Relaxed structures from a DFT study of an N vacancy near the interface of Si3N4 on the polar faces of Al0.25Ga0.75N

They can include metastable forms and reference structures, such as a clean host or a free molecule. Learned potentials proposed many of the starting structures, and made any amorphous part.

A periodic cell (Al20Ga55H21N145Si50, charge -3), relaxed in r2SCAN:
291
Lattice="11.4786 0 0 -0.4415 11.4701 0 -0.3003 -0.2072 23.7841" pbc="T T T"
H 7.388 10.338 0.033
N 10.247 1.192 0.426
N 0.053 6.668 0.535
N 9.194 4.457 0.691
N 7.162 1.972 0.84
N 0.66 3.591 0.82
N 6.194 5.141 0.783
N 10.595 9.69 0.839
N 4.385 10.991 0.81
N 8.358 7.42 0.941
N 5.307 8.051 0.942
N 2.148 8.919 0.86
Ga 2.701 4.106 1.047
N 3.138 5.935 0.976
N 7.532 10.438 1.026
N 1.659 0.362 1.144
Al 0.491 1.713 1.212
Ga 8.871 2.511 1.238
Ga 3.421 0.969 1.334
Ga 10.173 7.885 1.338
Al 9.307 11.007 1.313
Ga 6.571 0.298 1.41
Ga 5.779 3.192 1.358
Ga 10.966 4.92 1.41
Ga 1.795 7.088 1.376
Ga 7.886 5.623 1.462
Al 4.823 6.284 1.453
Ga 3.936 9.305 1.51
Al 0.864 10.154 1.467
Ga 7.028 8.664 1.551
N 0.38 1.786 3.222
N 9.271 10.956 3.245
N 8.853 2.539 3.278
N 2.639 4.049 3.263
N 10.994 4.879 3.328
N 10.13 7.858 3.309
N 6.57 0.209 3.379
N 3.543 0.956 3.382
N 5.743 3.333 3.368
N 7.874 5.57 3.394
N 4.876 6.337 3.384
N 1.754 7.119 3.384
N 3.927 9.311 3.445
N 0.882 10.036 3.373
N 6.985 8.629 3.47
Ga 1.72 0.463 3.764
Al 3.074 5.801 3.811
Ga 10.161 1.27 3.923
Ga 7.051 2.023 3.895
Ga 3.943 2.77 3.888
Ga 0.885 3.535 3.857
Ga 10.571 9.659 3.94
Ga 9.247 4.301 3.953
Al 6.133 5.059 3.96
Ga -0.003 6.624 3.993
Ga 8.365 7.358 3.979
Al 5.25 8.08 4.012
Al 2.174 8.847 4.009
Ga 7.495 10.454 3.959
Ga 4.372 11.156 4.004
N 1.716 0.464 5.845
N 3.022 5.842 5.806
N 10.128 1.233 5.897
N 7.022 1.956 5.902
N 3.926 2.76 5.89
N 0.809 3.554 5.876
N 9.28 4.308 5.918
N 6.138 5.05 5.862
N 8.363 7.368 5.928
N 5.221 8.131 5.902
N 2.193 8.849 5.915
N 10.555 9.655 5.899
N 7.452 10.46 5.929
N -0.008 6.567 5.955
N 4.4 11.127 5.985
Al 6.57 0.218 6.511
Ga 3.471 0.973 6.494
Ga 0.428 1.746 6.502
Ga 8.788 2.501 6.492
Ga 5.691 3.256 6.49
Ga 2.599 4.05 6.465
Al 11.019 4.798 6.494
Ga 7.899 5.562 6.487
Ga 4.788 6.314 6.482
Al 1.752 7.087 6.466
Ga 10.14 7.878 6.53
Ga 7.002 8.65 6.494
Al 3.921 9.372 6.508
Ga 0.861 10.165 6.51
Ga 9.237 10.927 6.532
N 6.552 0.215 8.429
N 11.012 4.788 8.406
N 7.841 5.556 8.434
N 1.744 7.09 8.371
N 3.938 9.329 8.409
N 3.436 1.003 8.497
N 0.435 1.703 8.508
N 8.773 2.502 8.451
N 5.646 3.283 8.475
N 2.628 4.006 8.459
N 4.839 6.313 8.464
N 10.121 7.91 8.48
N 6.958 8.627 8.45
N 0.861 10.192 8.509
N 9.225 10.915 8.497
Ga 9.217 4.311 9.005
Al 6.116 5.029 9.027
Ga -0.022 6.599 9.008
Ga 8.327 7.361 9.003
Al 5.232 8.086 9.011
Ga 4.318 11.14 9.036
Al 1.734 0.456 9.134
Ga 10.108 1.239 9.086
Ga 6.991 1.999 9.069
Al 3.911 2.755 9.068
Ga 0.863 3.514 9.101
Ga 3.035 5.807 9.068
Ga 2.165 8.857 9.086
Ga 7.438 10.41 9.072
Ga 10.577 9.695 9.173
N 9.198 4.311 10.937
N 6.129 4.997 10.931
N -0.017 6.638 10.939
N 8.343 7.381 10.918
N 5.208 8.081 10.906
N 10.072 1.293 11.042
N 3.904 2.763 10.982
N 2.964 5.837 11.027
N 7.427 10.408 11.043
N 4.263 11.046 10.989
N 1.69 0.45 11.069
N 7.037 1.976 11.053
N 0.822 3.491 11.116
N 2.178 8.801 11.066
N 10.561 9.752 11.206
Ga 10.97 4.861 11.51
Ga 4.783 6.265 11.545
Ga 6.459 0.165 11.586
Al 0.358 1.702 11.629
Al 8.785 2.576 11.555
Ga 5.668 3.226 11.617
Ga 7.862 5.617 11.563
Ga 10.097 7.898 11.593
Ga 6.978 8.592 11.553
Al 3.924 9.264 11.588
Ga 3.475 0.966 11.688
Al 1.667 7.067 11.664
Ga 9.129 11.023 11.742
Ga 2.604 4.052 11.77
Ga 0.946 10.116 11.853
H 0.242 1.503 13.208
H 3.691 1.121 13.266
N 6.068 0.006 13.419
N 8.917 2.941 13.362
N 10.777 5.194 13.437
N 4.991 6.099 13.447
N 6.955 8.273 13.441
N 8.058 5.764 13.484
N 1.372 7.148 13.535
N 9.97 7.809 13.488
N 4.038 8.684 13.542
N 5.552 3.138 13.725
N 2.932 4.27 13.651
N 8.992 -0.012 13.791
N 1.568 9.827 13.805
H 6.524 3.387 13.945
H -0.036 4.527 13.864
Si 9.13 4.558 13.917
H 4.241 9.617 13.94
Si 8.371 7.409 14.002
Si 5.463 7.612 14.037
Si -0.235 6.832 14.109
Si 4.53 4.651 14.216
H 0.43 2.646 14.278
Si 2.364 8.335 14.313
H 9.298 10.969 14.341
Si 5.581 1.339 14.457
Si 8.813 1.715 14.542
Si 6.929 11.179 14.489
N 0.529 3.387 14.983
N 7.24 1.384 15.134
Si 2.15 3.896 15.118
Si 0.885 10.593 15.102
N 1.508 0.795 15.373
N 10.654 10.632 15.491
N 9.179 4.305 15.583
N 10.086 1.825 15.71
N 3.334 2.734 15.709
N 5.646 7.655 15.744
N 8.425 7.847 15.707
N 4.625 0.465 15.766
N 6.557 10.18 15.797
N 4.67 4.831 15.947
N -0.416 6.774 15.855
Si 10.592 3.441 16.012
N 2.772 8.033 15.997
Si -0.128 0.791 16.103
Si 2.992 1.177 16.162
H 9.014 5.091 16.199
N 1.921 5.251 16.235
Si 6.992 8.582 16.299
Si 9.772 7.566 16.742
N 1.25 10.007 16.743
Si 4.33 7.918 16.754
Si 5.223 10.872 16.802
Si 4.499 3.342 16.852
H 6.412 2.084 17.009
Si 0.471 5.738 17.004
Si 3.402 5.383 17.072
Si -0.407 10.19 17.128
N 11.05 4.191 17.449
N 4.193 9.569 17.375
Si 2.467 9.153 17.472
N 5.646 2.383 17.611
H 6.787 6.037 17.681
N -0.198 0.314 17.81
N 2.576 1.343 17.812
N 10.263 8.903 17.759
N 9.371 6.412 17.928
N 4.017 6.692 17.958
N 6.998 8.751 18.002
N 6.718 0.122 18.065
N 3.44 3.989 18.057
H 2.081 0.584 18.256
N 0.578 6.741 18.427
Si 7.894 5.993 18.651
Si 7.267 10.356 18.725
N 9.547 2.208 18.814
H 8.535 2.203 18.883
Si 2.689 2.702 18.859
Si 10 3.876 18.873
Si 5.748 1.312 19.097
Si 10.24 0.676 19.178
N 8.314 4.438 19.21
Si 10.546 6.484 19.224
N 2.073 8.842 19.201
N 8.893 10.645 19.258
Si 10.056 9.287 19.466
Si 6.438 8.117 19.587
Si 4.238 6.248 19.707
Si 1.573 7.255 19.802
N 4.885 -0.078 19.897
N 3.925 2.248 19.947
N 1.355 2.991 19.922
N 10.912 4.939 19.901
N 5.37 4.88 20.044
N 2.523 5.843 20.134
N 7.466 6.87 20.089
N 9.868 7.757 20.142
N 4.838 7.904 20.14
N 6.582 9.742 20.172
N 6.421 2.478 20.279
Si 7.061 4.07 20.321
N 2.095 0.332 20.428
N -0.077 9.89 20.403
Si 1.098 4.611 20.505
Si 1.684 10.078 20.463
Si 4.72 9.74 20.698
Si 3.719 0.769 20.82
N 10.812 0.885 20.829
Si 4.889 3.344 20.762
H -0.462 10.72 20.88
Si 0.951 1.53 20.954
Si 8.676 7.368 21.32
N 0.671 7.348 21.399
H 0.117 8.204 21.362
N 3.087 9.876 21.581
Si 7.215 10.087 21.772
N 8.324 0.257 22.019
N 7.316 4.425 22.029
N 8.188 8.748 22.148
N 0.711 4.773 22.191
N 9.537 6.044 22.212
Si 9.779 1.254 22.323
N 9.916 3.046 22.322
N 5.506 10.11 22.273
H 7.544 0.793 22.421
N 4.583 3.654 22.384
H 5.419 6.206 22.4
N 4.11 0.992 22.457
N 1.043 1.948 22.531
Si -0.176 6.22 22.514
Si 8.897 4.425 22.695
Si 5.77 4.832 22.833
Si 0.172 3.287 22.886
Si 4.059 10.841 22.87
Si 3.827 2.432 23.642
H 1.928 8.712 23.623
H 10.277 9.472 23.598
H 7.988 7.351 23.713
H 5.025 7.911 23.706

A periodic cell (Al20Ga55H21N145Si50, charge -2, net moment 1 μB), relaxed in r2SCAN:
291
Lattice="11.4786 0 0 -0.4415 11.4701 0 -0.3003 -0.2072 23.7841" pbc="T T T"
H 7.307 10.438 0.025
N 10.176 1.208 0.453
N 0.052 6.649 0.532
N 9.188 4.439 0.688
N 0.712 3.518 0.829
N 6.168 5.136 0.797
N 10.566 9.704 0.838
N 4.323 11.04 0.757
N 6.918 2.091 0.865
N 3.165 5.957 0.943
N 8.343 7.434 0.939
N 5.296 8.101 0.929
N 2.119 8.935 0.855
N 1.595 0.42 1.027
N 7.475 10.502 1.018
Ga 8.698 2.546 1.242
Ga 3.377 0.991 1.266
Al 0.4 1.723 1.343
Ga 3.026 4.118 1.313
Ga 10.17 7.881 1.337
Al 9.264 11.011 1.321
Ga 6.498 0.357 1.416
Ga 10.994 4.869 1.392
Ga 1.798 7.079 1.371
Al 0.841 10.202 1.442
Ga 5.526 3.301 1.497
Ga 7.878 5.627 1.451
Al 4.833 6.337 1.46
Ga 7.021 8.703 1.54
Ga 3.908 9.341 1.498
N 9.25 10.971 3.245
N 3.52 1.015 3.309
N 0.367 1.797 3.274
N 8.82 2.546 3.265
N 10.987 4.882 3.312
N 10.133 7.877 3.304
N 0.879 10.092 3.35
N 6.546 0.241 3.38
N 2.626 4.099 3.359
N 7.869 5.596 3.387
N 4.871 6.374 3.395
N 1.753 7.143 3.38
N 3.914 9.352 3.431
N 5.747 3.374 3.502
N 6.979 8.657 3.458
Ga 1.722 0.493 3.834
Ga 10.126 1.281 3.939
Ga 7.035 2.045 3.937
Ga 3.943 2.805 3.947
Ga 0.866 3.565 3.899
Ga 9.232 4.317 3.946
Al 3.075 5.854 3.882
Ga 10.568 9.683 3.934
Al 6.137 5.109 4.005
Ga -0.007 6.634 3.986
Ga 8.362 7.384 3.974
Al 5.243 8.121 4.013
Al 2.16 8.881 3.998
Ga 7.471 10.477 3.963
Ga 4.346 11.2 3.995
N 3.023 5.875 5.84
N 1.72 0.488 5.86
N 10.121 1.252 5.902
N 7.021 1.972 5.931
N 3.915 2.776 5.925
N 0.803 3.574 5.897
N 9.276 4.326 5.911
N 6.138 5.095 5.897
N -0.011 6.584 5.95
N 8.362 7.393 5.923
N 5.215 8.167 5.901
N 2.185 8.876 5.906
N 10.555 9.679 5.892
N 7.443 10.483 5.929
N 4.384 11.161 5.973
Al 6.562 0.236 6.523
Ga 3.47 0.995 6.536
Ga 0.418 1.767 6.521
Ga 8.786 2.523 6.511
Ga 5.693 3.286 6.501
Ga 2.593 4.077 6.491
Al 11.011 4.82 6.506
Ga 7.906 5.589 6.501
Ga 4.79 6.355 6.511
Al 1.744 7.117 6.479
Ga 10.139 7.9 6.529
Ga 7 8.672 6.5
Al 3.913 9.4 6.51
Ga 0.856 10.183 6.524
Ga 9.23 10.944 6.537
N 6.549 0.228 8.438
N 11.011 4.806 8.414
N 7.849 5.574 8.444
N 1.742 7.114 8.379
N 3.937 9.349 8.41
N 3.437 1.019 8.519
N 0.437 1.717 8.517
N 8.777 2.519 8.463
N 5.648 3.302 8.484
N 2.628 4.027 8.474
N 4.84 6.338 8.482
N 10.124 7.929 8.479
N 6.96 8.643 8.453
N 0.862 10.212 8.516
N 9.227 10.931 8.498
Ga 9.219 4.328 9.022
Al 6.122 5.049 9.035
Ga -0.022 6.617 9.018
Ga 8.331 7.379 9.013
Al 5.234 8.109 9.024
Ga 10.109 1.252 9.097
Ga 6.992 2.015 9.075
Al 3.915 2.775 9.082
Ga 0.862 3.531 9.113
Ga 3.035 5.83 9.079
Ga 2.167 8.876 9.098
Ga 7.441 10.425 9.079
Ga 4.32 11.154 9.054
Al 1.734 0.472 9.153
Ga 10.578 9.71 9.18
N 6.138 5.011 10.936
N -0.011 6.649 10.947
N 8.352 7.392 10.926
N 5.217 8.098 10.916
N 10.08 1.302 11.05
N 3.911 2.776 10.992
N 9.205 4.319 10.95
N 2.97 5.851 11.034
N 7.438 10.418 11.047
N 4.269 11.058 11.001
N 1.698 0.463 11.087
N 7.046 1.987 11.058
N 0.827 3.502 11.124
N 2.186 8.814 11.076
N 10.569 9.763 11.211
Ga 10.977 4.872 11.519
Ga 4.79 6.278 11.546
Ga 6.471 0.175 11.586
Al 0.362 1.714 11.643
Al 8.793 2.583 11.566
Ga 5.678 3.238 11.62
Ga 7.87 5.627 11.572
Ga 10.106 7.909 11.601
Ga 6.988 8.604 11.562
Al 3.933 9.277 11.603
Ga 3.486 0.981 11.697
Al 1.674 7.078 11.671
Ga 9.139 11.032 11.749
Ga 2.61 4.065 11.773
Ga 0.953 10.126 11.863
H 0.241 1.509 13.22
H 3.734 1.134 13.28
N 6.087 -0.001 13.417
N 8.939 2.936 13.375
N 10.79 5.194 13.447
N 5 6.103 13.447
N 6.972 8.273 13.448
N 8.072 5.764 13.491
N 1.386 7.147 13.544
N 9.987 7.811 13.495
N 4.052 8.687 13.554
N 5.57 3.139 13.72
N 2.944 4.269 13.652
N 9.012 -0.011 13.799
N 1.575 9.826 13.815
H 6.541 3.388 13.943
H -0.021 4.526 13.869
Si 9.144 4.557 13.925
Si 8.388 7.407 14.004
Si 5.48 7.61 14.04
H 4.254 9.619 13.955
Si -0.221 6.832 14.117
Si 4.546 4.649 14.208
H 0.436 2.635 14.286
Si 2.377 8.334 14.318
Si 5.589 1.333 14.444
H 9.312 10.965 14.351
Si 6.946 11.176 14.486
Si 8.828 1.712 14.556
N 0.541 3.376 14.992
N 7.25 1.379 15.137
Si 2.163 3.885 15.115
Si 0.884 10.588 15.109
N 1.511 0.79 15.377
N 10.657 10.628 15.522
N 9.191 4.302 15.591
N 3.361 2.724 15.697
N 5.672 7.642 15.75
N 8.448 7.839 15.711
N 4.645 0.451 15.766
N 10.088 1.818 15.751
N 6.575 10.167 15.788
N 4.693 4.824 15.938
N -0.403 6.767 15.866
Si 10.605 3.437 16.02
N 2.793 8.019 16.004
Si -0.117 0.785 16.137
Si 3.009 1.166 16.144
H 9.029 5.088 16.207
N 1.931 5.236 16.241
Si 7.018 8.574 16.294
N 1.265 9.996 16.744
Si 4.527 3.333 16.839
Si 9.783 7.554 16.753
Si 4.357 7.904 16.755
Si 5.25 10.853 16.789
H 6.423 2.06 16.958
Si 0.479 5.723 17.007
Si 3.424 5.377 17.054
Si -0.388 10.173 17.147
N 4.222 9.556 17.374
N 11.052 4.183 17.463
Si 2.488 9.14 17.454
N 5.683 2.364 17.594
H 6.784 6.012 17.698
N 2.583 1.342 17.786
N 10.278 8.888 17.783
N -0.171 0.29 17.852
N 9.371 6.397 17.939
N 6.805 0.108 18.042
N 3.475 3.988 18.043
N 4.044 6.673 17.957
N 7.05 8.742 18.002
H 2.05 0.598 18.212
N 0.579 6.717 18.436
H 8.66 2.123 18.56
Si 7.899 5.956 18.658
Si 7.328 10.339 18.733
Si 2.681 2.714 18.807
N 9.604 2.178 18.93
Si 10.019 3.857 18.903
Si 5.841 1.27 19.044
N 8.311 4.393 19.207
Si 10.545 6.475 19.229
N 2.08 8.816 19.176
Si 10.314 0.658 19.263
N 8.941 10.64 19.328
Si 10.076 9.268 19.489
Si 6.471 8.094 19.573
Si 4.251 6.217 19.699
N 4.924 -0.116 19.796
N 1.306 2.999 19.824
Si 1.583 7.235 19.792
N 3.858 2.254 19.944
N 10.905 4.937 19.922
N 5.368 4.826 20.076
N 2.535 5.825 20.121
N 7.472 6.833 20.099
N 4.867 7.879 20.123
N 9.868 7.741 20.157
N 6.61 9.72 20.165
N 2.102 0.287 20.337
N 6.397 2.422 20.284
Si 7.063 4.012 20.327
N -0.061 9.858 20.438
Si 1.69 10.033 20.43
Si 1.1 4.611 20.482
Si 3.732 0.707 20.654
Si 4.739 9.697 20.654
Si 4.871 3.286 20.761
Si 1.068 1.553 20.898
H -0.421 10.683 20.939
N 10.926 0.901 20.954
Si 8.675 7.345 21.328
N 0.68 7.336 21.393
H 0.137 8.199 21.357
N 3.099 9.82 21.523
Si 7.222 10.064 21.77
N 8.327 0.256 21.994
N 7.319 4.321 22.051
H 7.507 0.831 22.218
N 0.745 4.792 22.181
N 9.535 6.016 22.213
N 8.186 8.727 22.162
N 5.499 10.103 22.242
N 4.038 0.895 22.303
N 10.044 3.021 22.343
Si 9.76 1.252 22.374
N 1.538 2.192 22.392
N 4.497 3.534 22.416
H 5.377 6.073 22.377
Si -0.17 6.217 22.509
Si 8.931 4.389 22.697
Si 4.029 10.796 22.805
Si 0.335 3.308 22.915
Si 5.732 4.721 22.863
Si 3.282 2.255 23.155
H 1.897 8.711 23.618
H 10.238 9.482 23.598
H 7.979 7.372 23.711
H 5.013 7.942 23.691

A periodic cell (Al20Ga55H21N145Si50, charge -2, net moment 1 μB), relaxed in r2SCAN:
291
Lattice="11.4786 0 0 -0.4415 11.4701 0 -0.3003 -0.2072 23.7841" pbc="T T T"
H 7.431 10.293 0.026
N 10.251 1.185 0.438
N 0.046 6.661 0.528
N 9.179 4.43 0.684
N 7.081 1.974 0.786
N 0.667 3.551 0.814
N 6.122 5.032 0.814
N 2.151 8.94 0.843
N 10.623 9.709 0.834
N 4.373 11.019 0.787
N 8.346 7.384 0.94
N 5.307 8.046 0.931
N 3.134 5.944 0.977
N 7.539 10.422 1.02
N 1.736 0.462 1.061
Ga 2.708 4.126 1.121
Ga 8.795 2.513 1.24
Al 0.466 1.713 1.322
Ga 10.171 7.888 1.331
Al 9.308 10.994 1.32
Ga 6.58 0.279 1.392
Ga 3.541 1.024 1.382
Ga 5.61 3.052 1.401
Ga 10.956 4.899 1.395
Ga 1.787 7.105 1.371
Al 0.905 10.235 1.434
Ga 7.843 5.577 1.455
Al 4.818 6.276 1.461
Ga 3.941 9.314 1.498
Ga 7.031 8.645 1.553
N 9.273 10.955 3.243
N 0.384 1.777 3.258
N 8.839 2.528 3.263
N 2.636 4.052 3.262
N 10.993 4.871 3.312
N 10.134 7.865 3.298
N 0.897 10.08 3.341
N 6.576 0.207 3.364
N 3.546 0.971 3.391
N 5.747 3.327 3.421
N 7.871 5.566 3.386
N 4.875 6.338 3.386
N 1.752 7.132 3.375
N 3.932 9.321 3.431
N 6.985 8.625 3.467
Ga 1.736 0.474 3.841
Al 3.072 5.815 3.824
Ga 10.145 1.264 3.936
Ga 7.046 2.015 3.922
Ga 3.952 2.785 3.927
Ga 0.88 3.544 3.881
Ga 9.24 4.296 3.948
Ga 10.587 9.666 3.928
Al 6.135 5.059 3.973
Ga -0.005 6.624 3.985
Ga 8.369 7.354 3.974
Al 5.25 8.083 4.013
Al 2.173 8.864 3.996
Ga 7.496 10.447 3.961
Ga 4.384 11.158 4.01
N 3.021 5.845 5.806
N 1.722 0.47 5.866
N 10.129 1.235 5.899
N 7.025 1.952 5.916
N 3.921 2.766 5.91
N 0.81 3.558 5.88
N 9.281 4.307 5.91
N 6.14 5.058 5.871
N -0.008 6.568 5.944
N 8.367 7.369 5.92
N 5.22 8.137 5.899
N 2.193 8.858 5.902
N 10.563 9.66 5.888
N 7.454 10.46 5.926
N 4.402 11.134 5.983
Al 6.575 0.216 6.524
Ga 3.48 0.978 6.521
Ga 0.425 1.753 6.519
Ga 8.79 2.504 6.505
Ga 5.695 3.262 6.499
Ga 2.598 4.059 6.485
Al 11.017 4.804 6.498
Ga 7.903 5.565 6.491
Ga 4.789 6.321 6.489
Al 1.751 7.095 6.465
Ga 10.142 7.882 6.526
Ga 7.004 8.649 6.495
Al 3.92 9.376 6.511
Ga 0.863 10.164 6.525
Ga 9.24 10.926 6.535
N 6.554 0.215 8.436
N 11.013 4.792 8.407
N 7.846 5.558 8.435
N 1.745 7.097 8.368
N 6.961 8.628 8.449
N 3.938 9.333 8.409
N 3.44 1.006 8.509
N 0.438 1.706 8.514
N 8.777 2.505 8.457
N 5.649 3.286 8.48
N 2.629 4.012 8.468
N 4.84 6.318 8.467
N 10.125 7.915 8.476
N 0.864 10.197 8.514
N 9.229 10.917 8.496
Ga 9.219 4.315 9.015
Al 6.12 5.034 9.031
Ga -0.02 6.603 9.011
Ga 8.331 7.364 9.007
Al 5.235 8.091 9.016
Ga 4.322 11.14 9.048
Al 1.737 0.46 9.146
Ga 10.11 1.24 9.095
Ga 6.994 2.002 9.076
Al 3.915 2.761 9.078
Ga 0.862 3.519 9.111
Ga 3.036 5.815 9.075
Ga 2.168 8.86 9.094
Ga 7.443 10.411 9.077
Ga 10.579 9.697 9.178
N 9.202 4.313 10.944
N 6.133 5.003 10.933
N -0.013 6.642 10.942
N 8.347 7.384 10.92
N 5.213 8.086 10.909
N 10.077 1.295 11.048
N 3.908 2.768 10.989
N 2.967 5.843 11.03
N 7.434 10.411 11.046
N 4.267 11.049 10.996
N 1.694 0.455 11.079
N 7.043 1.98 11.057
N 0.824 3.495 11.121
N 2.182 8.805 11.072
N 10.565 9.755 11.208
Ga 10.973 4.865 11.517
Ga 4.786 6.27 11.546
Ga 6.466 0.168 11.586
Al 0.361 1.707 11.639
Al 8.79 2.577 11.564
Ga 5.674 3.231 11.619
Ga 7.865 5.62 11.567
Ga 10.101 7.901 11.597
Ga 6.983 8.595 11.557
Al 3.928 9.267 11.595
Ga 3.481 0.971 11.694
Al 1.67 7.071 11.67
Ga 9.134 11.025 11.748
Ga 2.606 4.057 11.772
Ga 0.949 10.12 11.859
H 0.243 1.508 13.217
H 3.711 1.126 13.275
N 6.078 0.006 13.418
N 8.93 2.94 13.372
N 10.781 5.198 13.444
N 4.993 6.104 13.448
N 6.96 8.276 13.445
N 8.062 5.766 13.487
N 1.376 7.151 13.543
N 9.975 7.814 13.492
N 4.042 8.689 13.549
N 5.559 3.142 13.724
N 2.933 4.275 13.653
N 9.002 -0.008 13.8
N 1.563 9.83 13.814
H 6.53 3.394 13.947
H -0.031 4.531 13.869
Si 9.135 4.56 13.922
H 4.245 9.622 13.946
Si 8.376 7.411 14.003
Si 5.468 7.614 14.04
Si -0.232 6.837 14.115
Si 4.534 4.654 14.212
H 0.428 2.643 14.289
Si 2.366 8.34 14.316
Si 5.585 1.341 14.448
H 9.303 10.971 14.353
Si 6.937 11.181 14.489
Si 8.82 1.718 14.554
N 0.53 3.385 14.994
N 7.243 1.386 15.139
Si 2.151 3.897 15.117
Si 0.875 10.595 15.109
N 1.502 0.797 15.379
N 10.647 10.637 15.518
N 9.179 4.308 15.588
N 10.08 1.827 15.746
N 3.344 2.735 15.703
N 5.656 7.655 15.75
N 8.432 7.85 15.71
N 4.633 0.463 15.765
N 6.564 10.179 15.795
N 4.678 4.834 15.943
N -0.416 6.779 15.864
Si 10.593 3.446 16.021
N 2.78 8.034 16.003
Si -0.127 0.795 16.133
Si 2.998 1.176 16.147
H 9.013 5.096 16.202
N 1.919 5.249 16.243
Si 7.002 8.584 16.299
N 1.25 10.005 16.747
Si 4.509 3.343 16.845
Si 9.769 7.567 16.751
Si 4.341 7.918 16.756
Si 5.234 10.867 16.791
H 6.404 2.069 16.974
Si 0.466 5.738 17.008
Si 3.41 5.388 17.061
Si -0.403 10.186 17.146
N 4.205 9.571 17.381
N 11.038 4.199 17.461
Si 2.473 9.152 17.461
N 5.659 2.374 17.603
H 6.77 6.03 17.693
N -0.188 0.304 17.847
N 2.58 1.348 17.793
N 10.259 8.903 17.782
N 9.355 6.414 17.938
N 3.457 3.997 18.05
N 4.027 6.69 17.96
N 7.025 8.754 18.007
N 6.768 0.119 18.054
H 2.068 0.595 18.229
N 0.563 6.736 18.437
H 8.614 2.153 18.613
Si 7.882 5.978 18.656
Si 7.301 10.353 18.736
Si 2.664 2.721 18.817
N 9.583 2.197 18.913
Si 10.002 3.875 18.896
Si 5.812 1.287 19.061
Si 10.288 0.674 19.247
N 8.297 4.416 19.208
Si 10.528 6.493 19.229
N 2.067 8.835 19.187
N 8.916 10.656 19.322
Si 10.057 9.284 19.488
Si 6.444 8.113 19.583
Si 4.233 6.244 19.704
N 1.282 3.011 19.822
Si 1.565 7.253 19.796
N 4.902 -0.069 19.853
N 10.887 4.954 19.918
N 3.828 2.277 19.974
N 5.355 4.862 20.071
N 2.517 5.842 20.124
N 7.452 6.852 20.098
N 4.842 7.903 20.137
N 9.85 7.758 20.159
N 6.585 9.741 20.171
N 6.377 2.455 20.276
Si 7.049 4.039 20.325
N 2.085 0.311 20.353
N -0.078 9.876 20.434
Si 1.675 10.059 20.438
Si 1.081 4.625 20.477
Si 3.703 0.747 20.728
Si 4.856 3.323 20.745
Si 4.718 9.735 20.676
N 10.895 0.907 20.934
Si 1.034 1.566 20.899
H -0.442 10.703 20.929
Si 8.654 7.361 21.328
N 0.663 7.354 21.396
H 0.121 8.218 21.361
N 3.081 9.867 21.544
Si 7.2 10.088 21.774
N 8.319 0.263 22.023
N 7.305 4.34 22.049
N 0.719 4.802 22.177
N 9.517 6.027 22.213
N 8.159 8.741 22.162
N 10.01 3.023 22.338
N 5.482 10.144 22.253
H 7.53 0.806 22.401
N 3.97 0.952 22.399
Si 9.762 1.243 22.362
N 1.462 2.186 22.403
N 4.495 3.583 22.391
H 5.402 6.106 22.428
Si -0.19 6.231 22.505
Si 8.911 4.398 22.694
Si 4.016 10.841 22.839
Si 0.271 3.312 22.884
Si 5.728 4.729 22.867
Si 3.269 2.416 23.224
H 1.932 8.715 23.607
H 10.293 9.491 23.594
H 7.972 7.319 23.713
H 5.03 7.895 23.695
